Relaxed surfaces of Cd2Gd3Bi3TeO13 (C2/m)

Miller indices refer to the conventional cell with roughly a = 26.3 Å, b = 5.6 Å, c = 11.1 Å, beta = 104.8°. A slab's termination, or an adsorbate's site, needn't be the most stable one. Unless it was free, the lattice is the bulk crystal's, which may come from another functional.

A (51-1) slab (18 Bi, 12 Cd, 18 Gd, 78 O and 6 Te atoms), relaxed in r2SCAN:
132
Lattice="12.3869 0 0 3.2118 16.7106 0 0 0 26.2489" pbc="T T F"
O 6.859 14.722 7.223
O 10.28 1.778 7.856
O 4.096 16.109 7.918
O 6.053 2.894 8.037
Bi 5.199 4.724 8.078
O 12.151 7.557 8.1
Bi 11.236 9.457 8.112
O 2.787 5.461 8.151
Bi 1.957 7.325 8.181
O 9.139 9.388 8.222
Gd 4.724 14.117 8.189
Cd 8.126 1.839 8.264
Cd 7.678 10.836 8.257
Gd 14.174 16.43 8.265
O 14.808 13.921 8.397
O 5.907 11.873 8.543
O 11.794 16.26 8.45
O 4.095 0.556 8.696
Te 7.707 15.451 8.69
O 1.18 2.952 9.032
O 10.378 5.342 9.252
Gd 1.759 0.915 9.355
Gd 11.295 3.076 9.43
O 8.703 3.498 9.698
Te 8.531 5.44 9.72
O 11.953 0.844 9.835
O 6.271 14.976 9.842
O 4.678 4.35 9.989
Cd 5.236 2.108 10.154
O 1.623 7 10.176
O 11.234 9.334 10.157
O 7.192 1.097 10.286
O 4.189 13.227 10.328
Gd 2.215 4.391 10.387
Bi 14.392 13.506 10.373
O 13.531 15.422 10.388
Bi 11.239 15.9 10.382
O 7.618 10.937 10.543
Bi 5.421 11.43 10.573
Gd 11.632 6.722 10.669
O 9.237 7.021 10.784
Cd 8.877 9.112 10.773
O 12.457 4.691 10.912
O 3.052 2.136 11.035
O 7.72 5.057 11.455
O 10.659 2.468 11.563
O 1.535 0.14 11.663
Bi 8.583 12.472 11.805
Gd 11.356 0.334 11.88
Gd 8.388 2.694 11.882
Cd 5.151 14.669 11.873
O 3.367 5.935 12.002
Bi 2.638 7.877 12.041
Bi 12.026 10.372 12.008
O 6.348 12.698 12.042
Cd 5.449 5.052 12.11
O 9.882 10.719 12.068
O 8.967 0.265 12.19
O 12.775 8.411 12.16
O 6.007 2.851 12.254
O 2.907 14.617 12.372
Te 2.177 1.682 12.75
O 1.82 3.581 12.746
O 11.121 6.209 12.783
O 7.842 8.651 12.852
Gd 11.716 3.974 12.992
Gd 8.832 6.272 13.263
O 0.32 1.595 13.402
O 9.428 4.037 13.472
O 6.342 6.664 13.508
Te 5.985 8.564 13.505
O 8.466 12.34 13.882
O 2.155 7.396 14.001
O 7.773 1.834 14.094
Cd 2.712 5.194 14.145
O 11.582 9.981 14.064
Bi 5.523 2.369 14.213
O 5.025 14.258 14.211
O 13.878 16.237 14.186
Bi 11.734 16.585 14.246
O 4.794 4.311 14.253
Gd 12.16 7.552 14.372
Gd 9.192 9.912 14.374
Cd 6.222 12.288 14.38
Bi 2.791 14.485 14.449
O 6.626 10.106 14.591
O 9.889 7.778 14.692
O 12.829 5.189 14.799
O 5.11 8.11 15.22
O 8.091 5.555 15.342
Cd 11.671 1.134 15.482
O 11.311 3.226 15.471
Gd 8.917 3.524 15.586
Bi 5.952 15.527 15.68
O 3.755 16.02 15.71
Gd 5.946 5.855 15.867
Bi 12.522 11.057 15.872
O 10.23 11.534 15.865
Bi 9.368 13.451 15.879
O 7.184 13.73 15.925
O 13.356 9.149 15.968
O 9.314 0.912 16.098
O 6.539 3.246 16.078
Cd 2.926 8.138 16.1
O 3.484 5.896 16.266
O 8.595 9.403 16.419
O 5.102 11.981 16.412
Te 12.017 4.806 16.534
O 11.846 6.748 16.556
Gd 9.253 7.17 16.824
Gd 6.402 9.332 16.899
O 10.171 4.904 17.002
O 6.982 7.294 17.223
O 4.067 9.691 17.558
Te 3.667 11.506 17.564
O 5.467 15.084 17.711
O 11.966 10.697 17.804
O 8.952 13.036 17.856
O 11.41 0.859 18.031
Cd 12.423 8.408 17.991
Gd 9.586 10.527 17.988
Cd 3.696 16.122 17.997
Bi 9.313 0.789 18.143
Bi 6.204 2.921 18.073
O 5.375 4.786 18.103
Gd 6.649 12.84 18.065
O 8.398 2.689 18.154
Bi 2.963 5.523 18.176
O 2.108 7.353 18.217
O 7.277 10.848 18.335
O 10.268 8.468 18.398
O 4.515 12.236 19.031

A (511) slab (24 Bi, 16 Cd, 24 Gd, 104 O and 8 Te atoms), relaxed in r2SCAN with the first 104 atoms held:
176
Lattice="12.3869 0 0 3.2044 18.7925 0 0 0 31.835" pbc="T T F"
O 8.64 0.666 11.975
O 6.605 10.429 12.006
Gd 6.367 0.181 12.062
Gd 9.153 2.805 12.411
O 11.537 3.329 12.445
Bi 4.461 10.211 12.452
O 9.62 12.941 12.548
O 7.098 18.754 12.451
O 6.708 2.697 12.606
Bi 11.866 5.428 12.702
O 4.79 12.309 12.709
Gd 7.174 12.833 12.743
O 12.433 15.677 12.703
O 9.722 5.21 13.147
Gd 9.96 15.458 13.091
O 7.687 14.973 13.179
O 15.268 18.385 13.297
Gd 12.879 17.975 13.421
O 7.51 6.854 13.458
O 3.051 14.256 13.492
Bi 12.522 1.598 13.585
Bi 5.349 6.463 13.597
O 5.379 8.618 13.661
Cd 7.632 9.179 13.672
O 10.602 17.623 13.651
O 5.95 17.058 14
O 10.293 1.491 14.123
O 8.473 11.247 14.095
Te 10.313 11.97 14.124
Cd 3.703 16.405 14.081
Te 3.538 0.011 14.37
O 5.378 0.734 14.399
O 3.558 10.49 14.371
Cd 13.353 14.369 14.413
O 11.106 13.716 14.494
Cd 6.219 2.802 14.822
O 8.472 3.363 14.834
O 6.454 13.15 14.843
Bi 8.502 5.518 14.898
Bi 13.716 10.383 14.909
O 6.341 5.127 15.036
O 14.005 16.518 15.002
Gd 4.177 12.798 15.074
O 14.174 12.389 15.198
O 4.129 6.771 15.347
O 9.368 15.801 15.315
Gd 7.095 15.316 15.403
Bi 1.986 6.553 15.792
O 4.622 15.097 15.791
Gd 9.882 17.94 15.752
O 12.265 18.464 15.785
O 7.144 9.284 15.889
O 7.436 17.832 15.946
Bi 9.39 1.77 16.043
O 2.314 8.652 16.05
O 9.957 12.019 16.044
Gd 4.698 9.176 16.083
Gd 7.484 11.8 16.432
O 7.246 1.552 16.488
O 5.211 11.315 16.52
O 12.792 14.727 16.637
O 5.034 3.197 16.799
O 12.962 10.598 16.833
Gd 10.403 14.317 16.761
Bi 2.873 2.806 16.937
Bi 13.25 16.733 16.926
O 2.903 4.96 17.001
Cd 5.156 5.522 17.013
O 8.126 13.965 16.992
O 3.474 13.4 17.341
O 5.997 7.59 17.436
Cd 13.614 12.747 17.422
Te 7.837 8.312 17.465
O 11.021 16.626 17.464
O 13.469 6.832 17.712
Te 4.267 15.146 17.711
O 6.107 15.869 17.74
O 8.63 10.058 17.835
Cd 10.877 10.711 17.754
Bi 6.026 1.86 18.238
Bi 11.24 6.725 18.25
O 3.978 9.493 18.184
Cd 6.947 17.936 18.163
O 9.2 18.498 18.174
O 11.529 12.86 18.343
O 3.865 1.469 18.377
Gd 1.701 9.141 18.414
O 11.698 8.731 18.538
O 1.653 3.114 18.688
Gd 4.62 11.658 18.744
O 6.892 12.143 18.656
Bi 11.897 2.895 19.133
O 2.147 11.439 19.132
Gd 7.406 14.283 19.092
O 9.79 14.806 19.126
O 4.668 5.626 19.229
O 4.96 14.174 19.287
O 12.225 4.994 19.39
Gd 2.222 5.518 19.424
O 7.481 8.361 19.384
Bi 10.118 16.905 19.383
Gd 5.008 8.142 19.773
O 7.974 16.687 19.829
O 2.736 7.657 19.86
O 8.4 17.955 7.976
Bi 6.274 17.852 8.174
O 3.369 1.136 8.566
Gd 5.559 1.333 8.701
O 9.021 14.239 8.911
Bi 6.976 13.963 9.031
O 6.503 3.341 9.265
O 7.097 16.042 9.347
Gd 9.556 16.525 9.356
O 11.915 16.739 9.406
O 6.993 0.114 9.82
Gd 9.223 0.39 9.969
O 5.453 17.953 10.141
O 10.11 10.41 10.187
Bi 7.846 10.097 10.253
O 7.891 12.125 10.274
Cd 10.017 12.893 10.33
O 9.742 2.355 10.37
Te 12.762 15.658 10.747
Cd 2.871 1.252 10.776
O 4.987 1.919 10.825
O 11.009 14.776 10.791
Te 6.009 3.696 11.045
O 6.102 14.09 11.019
O 13.696 17.46 11.125
Cd 3.514 18.001 11.172
O 7.724 4.621 11.312
O 11.02 6.899 11.298
O 8.971 16.833 11.438
Cd 8.71 6.433 11.53
Bi 10.916 9.095 11.587
Bi 3.841 14.028 11.562
O 0.967 1.348 11.719
Gd 6.643 16.454 11.681
O 8.908 8.688 11.813
O 4.336 16.009 11.898
O 10.243 11.107 19.937
O 5.673 18.428 20.023
O 10.408 6.975 20.116
Gd 7.936 10.662 20.154
Bi 3.665 18.021 20.247
Cd 2.666 1.891 20.305
Bi 10.739 13.088 20.274
O 5.608 10.283 20.397
O 0.356 1.425 20.537
O 3.649 3.704 20.525
Cd 11.066 9.115 20.663
O 13.271 9.655 20.71
Te 5.366 4.628 20.791
O 8.478 13.026 20.816
O 6.388 6.404 21.01
O 3.571 12.339 21.044
Cd 8.504 7.071 21.059
Te 14.205 11.457 21.089
O 1.634 5.969 21.464
Cd 4.563 14.222 21.505
O 6.689 14.99 21.56
O 4.47 16.706 21.648
Bi 6.734 17.018 21.583
O 9.127 9.163 21.694
Gd 2.152 7.933 21.867
O 4.383 8.209 22.015
O 2.665 10.377 22.429
Gd 5.023 10.59 22.479
O 7.483 11.074 22.488
O 4.872 4.983 22.57
Bi 7.604 13.153 22.804
O 5.559 12.876 22.925
Gd 5.816 6.99 23.135
O 8.007 7.187 23.269
Bi 8.306 9.263 23.661
O 6.18 9.162 23.859

A (11-1) slab (18 Bi, 12 Cd, 18 Gd, 78 O and 6 Te atoms), relaxed in r2SCAN with the first 68 atoms held:
132
Lattice="12.3869 0 0 -4.2233 12.7114 0 0 0 31.3694" pbc="T T F"
O 10.564 0.282 11.912
O -0.682 5.7 12.037
Gd 9.153 9.496 12.128
O 5.306 3.441 12.214
Cd 2.974 7.235 12.31
O 6.708 9.583 12.333
Gd 9.232 5.872 12.448
Bi 3.077 3.8 12.629
Cd 9.38 2.084 12.817
O 0.889 8.03 12.788
O 6.959 5.643 12.885
O 8.472 11.75 13.178
O 7.127 1.729 13.252
O 8.64 7.836 13.546
O 2.323 5.449 13.643
Cd 6.219 11.395 13.614
Bi 0.135 9.679 13.802
Gd 6.367 7.607 13.982
O 8.891 3.895 14.098
Cd 0.237 6.244 14.12
O -2.094 10.038 14.217
Gd 6.445 3.983 14.303
O 3.894 7.778 14.394
O 9.258 0.485 14.518
O 4.062 3.634 14.696
O 10.377 5.906 14.685
Bi 7.097 0.354 14.912
O 5.378 9.789 14.984
O -0.323 8.218 15.206
Bi -2.997 11.723 15.178
O 5.725 5.834 15.345
Te 3.538 9.322 15.536
Gd 9.675 8.064 15.605
O 7.246 11.94 15.624
O 5.877 1.923 15.746
Te 9.585 4.541 15.834
Gd 3.448 5.799 15.764
O 7.397 8.029 16.024
Bi 3.733 2.14 16.192
O 1.059 5.645 16.163
O 7.744 4.073 16.385
Bi 10.249 0.797 16.458
O 2.745 7.956 16.685
O -3.326 10.229 16.674
O 8.088 0.666 16.851
O 9.229 6.084 16.976
Gd 6.678 9.88 17.066
O 2.83 3.825 17.153
Cd 0.499 7.619 17.249
O 4.232 9.967 17.271
Gd 6.756 6.256 17.387
Bi 0.601 4.183 17.567
O -1.587 8.414 17.727
Cd 6.904 2.468 17.756
O 4.483 6.026 17.824
O 5.996 12.133 18.117
O 4.651 2.113 18.191
O 6.164 8.22 18.485
O -0.153 5.832 18.581
Cd 3.743 11.779 18.553
Bi -2.341 10.063 18.741
Gd 3.891 7.991 18.921
O 6.415 4.279 19.037
Cd 10.148 6.628 19.059
Gd 3.969 4.366 19.242
O 7.817 10.422 19.156
O 1.418 8.162 19.333
O 6.782 0.869 19.457
Bi 5.913 4.187 7.679
O 7.76 5.076 7.898
O 4.662 5.451 8.646
O -1.41 10.204 8.812
O 10.157 1.891 8.851
Cd -3.373 10.995 9.064
Gd 8.679 6.932 9.237
O 10.509 5.134 9.305
Cd 2.78 6.216 9.345
Gd 8.788 3.53 9.496
O 6.343 3.254 9.58
O 6.5 7.384 9.607
O 0.644 5.707 9.697
Bi 9.788 0.184 9.827
O 7.764 12.552 9.75
O 7.955 9.364 10.039
O 2.101 8.001 10.309
Bi -0.426 11.238 10.254
Te -0.599 4.437 10.535
O 8.094 5.42 10.576
Te 6.023 8.957 10.598
O 8.179 1.622 10.785
Gd -0.021 7.633 10.782
Gd 5.836 5.475 10.886
O -2.229 12.015 10.891
O -2.488 7.614 10.98
Bi 6.142 1.733 11.257
O 3.561 5.26 11.264
O 10.099 3.683 11.452
Bi 0.334 0.555 11.613
O -0.787 9.781 11.703
O 5.176 7.618 11.759
O 7.947 6.244 19.61
O 1.522 4.082 19.667
Bi 4.625 0.598 19.757
O 3.024 10.18 19.917
O -2.826 8.602 20.105
Bi 6.981 12.13 20.112
O 3.224 6.249 20.389
O 2.967 1.853 20.477
Gd 7.287 8.388 20.484
Gd 0.756 6.23 20.588
O 4.944 12.241 20.584
Te 7.1 4.906 20.772
O 5.029 8.443 20.793
Te 1.335 9.426 20.835
Bi 1.163 2.625 21.116
O -1.366 5.862 21.06
O 5.168 4.5 21.331
Bi 7.558 0.967 21.542
O 5.36 1.314 21.619
O 0.092 8.156 21.672
O 6.624 6.479 21.763
O 6.78 10.61 21.789
Gd 4.335 10.333 21.873
Cd -2.045 7.647 22.024
Gd 4.444 6.931 22.132
O 2.614 8.729 22.064
Cd 4.11 2.87 22.307
O 2.962 11.97 22.515
O 2.145 3.658 22.558
O 8.461 8.414 22.723
O 5.363 8.787 23.471
Bi 7.21 9.677 23.69

A (311) slab (18 Bi, 12 Cd, 18 Gd, 78 O and 6 Te atoms), relaxed in r2SCAN:
132
Lattice="12.3869 0 0 0.7285 15.4991 0 0 0 26.7683" pbc="T T F"
O 2.9 5.114 6.798
O 0.548 1.73 7.131
O 12.135 9.26 7.224
Cd 2.029 3.274 7.337
Bi 12.689 11.152 7.511
O 10.645 0.052 7.621
O 3.749 2.205 8.125
O 11.274 5.374 8.262
Te 12.25 0.58 8.407
O 10.833 11.805 8.446
Cd 10.139 13.969 8.377
Bi 3.529 0.198 8.549
O 8.106 3.102 8.521
Gd 11.446 7.584 8.49
Bi 7.94 11.241 8.543
O 5.572 0.315 8.646
Bi 3.303 5.917 8.576
Gd 9.096 5.081 8.651
O 9.287 7.37 8.714
O 8.145 13.259 8.689
Gd 6.007 2.597 8.874
O 5.295 5.136 8.935
O 2.147 4.391 9.496
O 0.81 10.986 9.507
O 11.668 1.838 9.691
O 6.367 11.168 9.888
Gd 12.245 4.522 10.142
O 12.659 6.773 10.249
O 9.003 10.695 10.301
O 9.758 15.061 10.276
Gd 9.177 2.012 10.359
O 10.02 4.159 10.431
O 7.605 5.596 10.432
O 11.157 8.964 10.443
Gd 7.307 14.796 10.381
O 2.921 0.715 10.483
O 7.023 1.535 10.529
Cd 8.756 8.364 10.492
Bi 11.257 11.054 10.481
Bi 4.412 11.853 10.63
O 5.257 13.708 10.691
Cd 2.956 2.87 10.909
O 5.245 3.566 10.921
Te 5.811 5.396 10.954
Cd 0.11 1.136 11.877
O 0.849 3.197 11.904
Cd 7.574 11.343 11.932
Bi 11.915 7.511 12.03
O 8.582 13.542 12.047
Te 10.385 14.345 12.034
O 10.315 0.687 12.127
O 11.654 5.389 12.323
O 9.741 7.361 12.291
O 7.463 8.867 12.282
O 5.301 10.746 12.313
O 5.765 0.045 12.39
O 8.595 2.798 12.426
Gd 9.167 4.908 12.404
O 3.46 12.761 12.514
Gd 4.271 15.066 12.488
Gd 6.353 2.247 12.639
O 6.618 4.939 12.722
O 1.81 14.884 12.668
Bi 5.313 8.651 12.762
O 3.854 2.068 12.873
Bi 1.344 12.826 12.965
Bi 12.523 3.93 13.812
O 10.013 14.687 13.903
Bi 8.554 8.105 14.014
O 12.057 1.872 14.109
O 7.249 11.818 14.054
Gd 7.514 14.508 14.137
Gd 9.596 1.689 14.289
O 10.407 3.995 14.263
O 7.374 1.212 14.386
Gd 4.7 11.848 14.373
O 5.272 13.958 14.351
O 8.566 6.01 14.464
O 6.403 7.889 14.494
O 4.126 9.395 14.486
O 2.213 11.367 14.454
O 2.824 0.57 14.649
Te 3.482 2.41 14.743
O 5.285 3.214 14.729
Bi 1.952 9.245 14.746
Cd 6.293 5.413 14.845
Cd 0.642 0.121 14.901
O 13.018 13.558 14.873
Te 8.056 11.36 15.822
O 8.622 13.19 15.856
Cd 10.911 13.886 15.868
O 8.61 3.048 16.086
Bi 9.455 4.902 16.146
O 6.844 15.22 16.248
O 10.218 0.541 16.293
Bi 2.61 5.702 16.297
O 2.71 7.792 16.333
Cd 5.111 8.392 16.285
O 6.262 11.161 16.345
O 3.847 12.597 16.346
Gd 6.56 1.959 16.396
Gd 4.69 14.744 16.418
O 4.11 1.695 16.5
O 4.864 6.061 16.476
O 1.209 9.982 16.528
Gd 1.622 12.233 16.635
O 7.499 5.587 16.889
O 2.198 14.918 17.085
O 0.671 5.772 17.271
O 11.72 12.364 17.281
O 8.572 11.62 17.842
Gd 7.86 14.159 17.903
O 7.567 0.942 18.13
O 5.722 3.497 18.088
O 4.581 9.386 18.062
Gd 4.772 11.675 18.125
Bi 9.61 1.059 18.228
Bi 5.927 5.514 18.233
Bi 10.563 10.837 18.2
O 3.033 4.95 18.332
Gd 2.422 9.171 18.286
O 5.761 13.655 18.256
Te 0.889 0.673 18.374
Cd 3.727 2.785 18.399
O 2.593 11.381 18.514
O 10.119 14.55 18.652
O 2.495 1.202 19.156
Bi 1.179 5.604 19.267
Cd 11.837 13.48 19.44
O 1.734 7.496 19.554
O 0.94 15.016 19.649
O 10.965 11.64 19.979

A (51-2) slab (24 Bi, 16 Cd, 24 Gd, 104 O and 8 Te atoms), relaxed in r2SCAN with the first 78 atoms held:
176
Lattice="15.107 0 0 -3.6485 15.2358 0 0 0 29.9254" pbc="T T F"
O 14.735 0.679 11.969
Bi 9.232 0.088 12.078
O 4.107 13.864 12.144
O 1.25 14.411 12.1
O -1.245 15.02 12.077
Bi 9.913 14.134 12.28
O 10.711 12.093 12.476
O 5.001 9.503 12.636
O 7.495 8.891 12.656
O 2.191 10.248 12.749
Cd 4.046 11.641 12.654
Cd 9.3 10.261 12.82
O 10.313 8.174 12.905
Gd 3.094 8.008 12.992
O 3.845 5.832 13.239
O 1.099 6.531 13.2
Gd 8.273 6.623 13.186
O 9.345 4.436 13.347
O 6.599 5.135 13.308
Gd 2.17 4.344 13.361
O 0.13 2.793 13.642
Gd 7.35 2.959 13.555
Cd 1.143 0.706 13.727
O 8.252 0.719 13.798
O 5.443 1.464 13.911
O 2.949 2.076 13.891
Cd 2.749 14.562 13.892
O 11.191 14.109 14.071
Bi 11.989 12.068 14.267
O 5.545 11.792 14.447
O 2.688 12.338 14.403
Bi 1.211 10.879 14.469
O 8.04 11.183 14.47
O 10.816 10.287 14.578
Te 7.122 12.925 14.646
Gd 6.193 9.397 14.845
O 4.354 7.974 14.934
Bi 11.289 8.16 14.877
O 1.604 8.655 14.881
O 9.855 6.581 15.045
Bi 0.169 7.076 15.048
O 7.104 7.262 14.991
Gd 5.266 5.839 15.08
Te 4.336 2.31 15.279
O 0.643 4.948 15.347
O 8.77 2.898 15.522
O 5.914 3.444 15.478
O 3.419 4.053 15.456
Bi 10.247 4.357 15.456
Bi -0.531 3.167 15.659
O 0.268 1.126 15.854
Cd 8.71 0.674 16.033
O 8.51 13.16 16.035
O 6.016 13.772 16.014
O 3.206 14.517 16.128
Cd 10.315 14.53 16.198
O 11.328 12.443 16.284
Gd 4.109 12.277 16.37
O 4.86 10.1 16.618
O 2.114 10.8 16.578
Gd 9.288 10.892 16.565
Gd 3.185 8.613 16.739
O 10.36 8.705 16.726
O 7.614 9.404 16.686
Gd 8.365 7.228 16.933
O 1.145 7.062 17.02
Cd 2.159 4.975 17.106
O 9.267 4.987 17.176
Cd 7.412 3.595 17.271
O 6.458 5.733 17.29
O 3.964 6.345 17.269
O 0.747 3.143 17.45
Bi 1.546 1.102 17.645
O 12.703 0.216 17.848
O 10.208 0.825 17.826
O 7.352 1.371 17.782
Bi 2.226 15.148 17.848
O -3.276 14.556 17.957
O 5.904 2.669 7.848
O 3.436 3.327 7.815
Te 5.053 4.458 7.884
Bi 5.123 14.512 7.894
O 2.181 0.059 8.081
O 3.631 13.044 8.122
Gd 4.12 1.201 8.187
Bi 9.425 9.724 8.628
Bi 4.367 10.997 8.637
O 2.875 9.604 8.689
O 11.345 10.344 8.772
O 9.708 7.66 8.862
O 3.971 5.39 9.232
O 6.439 4.711 9.269
O 1.235 5.968 9.425
Cd 2.948 7.419 9.368
Cd 8.281 6.014 9.483
O 8.335 0.117 9.732
Gd 2.061 3.799 9.706
O 9.021 3.944 9.708
O 5.549 0.644 9.792
Gd 7.236 2.44 9.787
O 2.892 1.541 9.899
O 0.269 2.303 9.94
Gd 1.054 0.094 10.119
Cd 11.541 11.9 10.196
Gd 2.715 13.856 10.344
O 10.656 13.868 10.323
O -1.671 13.079 10.447
O 3.746 11.621 10.455
O 0.914 12.399 10.539
Cd 1.728 10.324 10.566
O 9.519 9.584 10.708
Bi 10.886 7.868 10.828
O 1.583 8.169 11.024
Bi 0.168 6.601 11.08
O 6.981 6.908 11.126
O 4.511 7.562 11.069
O 9.836 6.089 11.207
Te 6.132 8.681 11.273
Bi 10.2 3.895 11.401
O 3.339 3.692 11.526
Gd 5.182 5.181 11.451
O 8.78 2.158 11.646
Bi 14.283 2.812 11.626
O 6.057 2.944 11.551
O 0.587 4.46 11.557
Gd 4.241 1.526 11.762
Te -0.337 13.238 11.814
Te 11.796 1.998 18.111
Gd 7.218 13.71 18.163
Bi -2.824 12.424 18.299
O 2.679 13.078 18.28
O 10.872 10.775 18.369
O 8.119 11.544 18.4
O 5.401 12.292 18.374
Gd 6.277 10.055 18.474
Bi 1.259 11.341 18.525
Te 5.326 6.555 18.653
O 1.623 9.147 18.719
O 4.478 8.328 18.799
Bi 11.291 8.635 18.846
O 9.876 7.067 18.901
O 6.947 7.674 18.857
Bi 0.573 7.368 19.097
O 1.941 5.652 19.218
O 10.545 2.837 19.387
Cd 9.73 4.912 19.359
O 13.13 2.157 19.477
O 7.712 3.615 19.47
O 0.802 1.368 19.602
Gd 8.743 1.38 19.582
Cd -0.082 3.337 19.727
Gd 10.404 15.142 19.806
O 11.19 12.934 19.986
O 8.566 13.695 20.027
Gd 4.222 12.795 20.139
O 5.91 14.592 20.134
O 2.438 11.291 20.218
Gd 9.397 11.437 20.22
O 3.123 15.119 20.194
Cd 3.178 9.221 20.443
O 10.224 9.268 20.5
Cd 8.511 7.817 20.558
O 7.488 9.846 20.693
O 5.02 10.525 20.656
O 1.751 7.576 21.063
O 0.111 4.894 21.15
O 8.584 5.632 21.236
Bi 7.091 4.239 21.289
Bi 2.032 5.511 21.298
Gd 7.338 14.035 21.738
O 7.827 2.191 21.803
O 9.276 15.178 21.844
Bi 6.335 0.724 22.031
Te 6.405 10.778 22.042
O 8.022 11.909 22.111
O 5.555 12.567 22.078

A (71-2) slab (24 Bi, 16 Cd, 24 Gd, 104 O and 8 Te atoms), relaxed in r2SCAN with the first 84 atoms held:
176
Lattice="15.6665 0 0 -0.397 17.0118 0 0 0 29.4165" pbc="T T F"
O 4.844 0.876 12.048
Bi 4.966 10.1 12.029
O 8.523 12.525 12.012
O 14.488 15.692 11.97
Gd 10.811 12.936 12.077
Gd 7.231 1.206 12.522
O 0.63 5.871 12.479
O 7.22 10.048 12.459
O 13.291 13.086 12.453
O 3.271 15.647 12.481
O 9.608 1.76 12.574
Bi 2.801 6.205 12.611
Te 14.027 11.284 12.615
Cd 0.97 15.229 12.585
O 12.119 10.842 12.885
Bi 8.421 8.354 12.973
O 7.891 16.306 13.033
O 1.892 13.162 13.101
O 4.26 4.742 13.225
Gd 10.183 16.574 13.231
O 10.601 8.379 13.273
Gd 4.281 13.559 13.268
O 12.572 16.971 13.398
Bi 6.439 4.767 13.525
O 6.573 13.827 13.466
O 2.742 2.279 13.614
Te 0.834 1.837 13.883
Bi 12.06 6.916 13.888
O 5.253 11.361 13.925
Cd 13.494 14.904 13.914
O 1.569 0.035 14.045
O 7.64 3.073 14.04
O 14.231 7.25 14.019
Gd 7.63 11.915 13.977
O 11.193 14.486 14.018
Gd 4.049 0.186 14.421
O 6.338 0.596 14.487
Bi 9.895 3.021 14.47
O 10.017 12.245 14.451
O -0.024 14.441 14.529
Cd 0.017 5.555 14.714
O 2.283 6.061 14.698
O 8.662 9.673 14.718
Cd 10.928 10.179 14.703
O 10.97 1.293 14.887
Bi 1.051 12.713 14.946
O 4.608 15.138 14.93
O 0.929 3.489 14.965
Gd 6.896 15.548 14.995
O 15.42 1.248 15.399
Gd 3.316 3.819 15.44
O 12.382 8.484 15.397
O 3.305 12.661 15.377
O 9.376 15.698 15.371
Cd 13.118 0.83 15.503
O 5.693 4.373 15.491
Bi 14.552 8.818 15.529
Te 10.112 13.897 15.533
O 8.203 13.455 15.802
Bi 4.506 10.967 15.891
O 4.373 1.907 15.951
O 13.644 15.774 16.018
Gd 6.665 2.175 16.149
O 0.345 7.355 16.143
O 6.686 10.992 16.191
Gd 0.366 16.172 16.185
O 9.053 2.572 16.316
Bi 2.524 7.38 16.443
O 2.658 16.439 16.383
O 14.494 4.892 16.532
Cd 9.976 0.505 16.832
Te 12.585 4.45 16.801
Bi 8.145 9.529 16.805
O 1.338 13.974 16.843
O 7.674 0.087 16.935
O 10.315 9.863 16.937
Gd 3.714 14.528 16.895
O 13.321 2.648 16.963
O 3.725 5.686 16.958
Gd 0.134 2.798 17.339
O 12.124 0.042 17.447
O 2.422 3.209 17.405
Bi 5.979 5.634 17.388
O 6.102 14.858 17.369
Bi 14.058 15.885 7.545
O 10.118 14.02 7.936
Te 8.18 13.628 8.056
O 15.159 14.197 8.167
O 8.908 11.806 8.336
Bi 1.651 14.56 8.6
Gd 11.13 12.039 8.665
O 6.127 1.823 8.806
O 11.814 9.914 9.008
O 2.664 12.836 9.026
Cd 7.792 0.421 9.082
O 8.252 15.295 9.123
O 9.967 0.674 9.2
O 13.168 16.102 9.393
Bi 6.739 3.545 9.635
O 7.042 13.064 9.551
Gd 10.642 15.629 9.582
Cd 4.81 12.567 9.76
O 0.059 6.627 9.956
O 11.989 13.585 10.008
O 5.833 10.634 10.233
O 8.316 2.482 10.393
Gd 8.156 10.941 10.447
Gd 14.169 14.003 10.486
O 0.919 14.509 10.483
Bi 10.444 2.135 10.586
O 10.505 11.269 10.56
Bi 0.456 4.807 10.668
O 6.267 16.594 10.857
Te 4.337 16.246 10.961
O 11.717 0.332 11.132
O 2.563 4.628 11.053
O 9.185 8.916 11.104
O 15.165 12.01 11.145
Cd 1.686 12.295 11.051
O 5.023 14.398 11.122
Gd 11.525 9.216 11.223
Gd 7.513 14.591 11.485
O 9.874 14.947 11.507
Bi 13.8 0.448 11.574
Cd 14.653 7.559 11.644
O 13.936 9.678 11.552
O 3.76 11.769 11.631
O 6.065 3.445 11.689
Cd 3.883 2.937 11.839
O 12.498 7.178 11.835
O 14.115 8.556 17.582
Cd 7.063 12.797 17.577
O 4.88 12.289 17.727
O 7.186 3.965 17.785
Cd 11.959 8.175 17.773
Bi 12.812 15.286 17.842
O 1.071 0.786 17.91
Gd 3.433 1.143 17.931
O 12.677 6.056 17.865
Gd 15.087 6.518 18.194
O 5.922 1.336 18.295
O 11.447 3.724 18.272
O 1.761 6.818 18.313
O 14.895 15.402 18.284
Cd 9.259 3.439 18.365
O 8.383 11.106 18.364
Te 6.212 16.5 18.456
O 4.282 16.152 18.56
Bi 10.49 10.928 18.748
Bi 0.502 13.599 18.83
O 10.027 1.225 18.933
Gd 12.444 1.731 18.931
O 0.441 4.465 18.856
Gd 2.79 4.793 18.97
O 2.63 13.252 19.024
O 5.112 5.1 19.184
O 14.624 2.149 19.409
O 10.887 9.108 19.46
Cd 6.136 3.167 19.656
Gd 0.304 0.105 19.834
Bi 4.207 12.189 19.781
O 3.904 2.67 19.865
O 13.047 16.644 20.024
O 0.979 15.06 20.216
O 2.694 0.439 20.294
Cd 3.154 15.313 20.334
O 8.281 2.897 20.391
O 14.799 5.82 20.409
O 4.819 13.911 20.61
Bi 9.294 1.173 20.816
Gd 15.482 3.695 20.752
O 2.038 3.928 21.08
O 11.453 1.537 21.249
Te 2.766 2.106 21.36
O 0.828 1.714 21.48
Bi 12.157 16.862 21.872
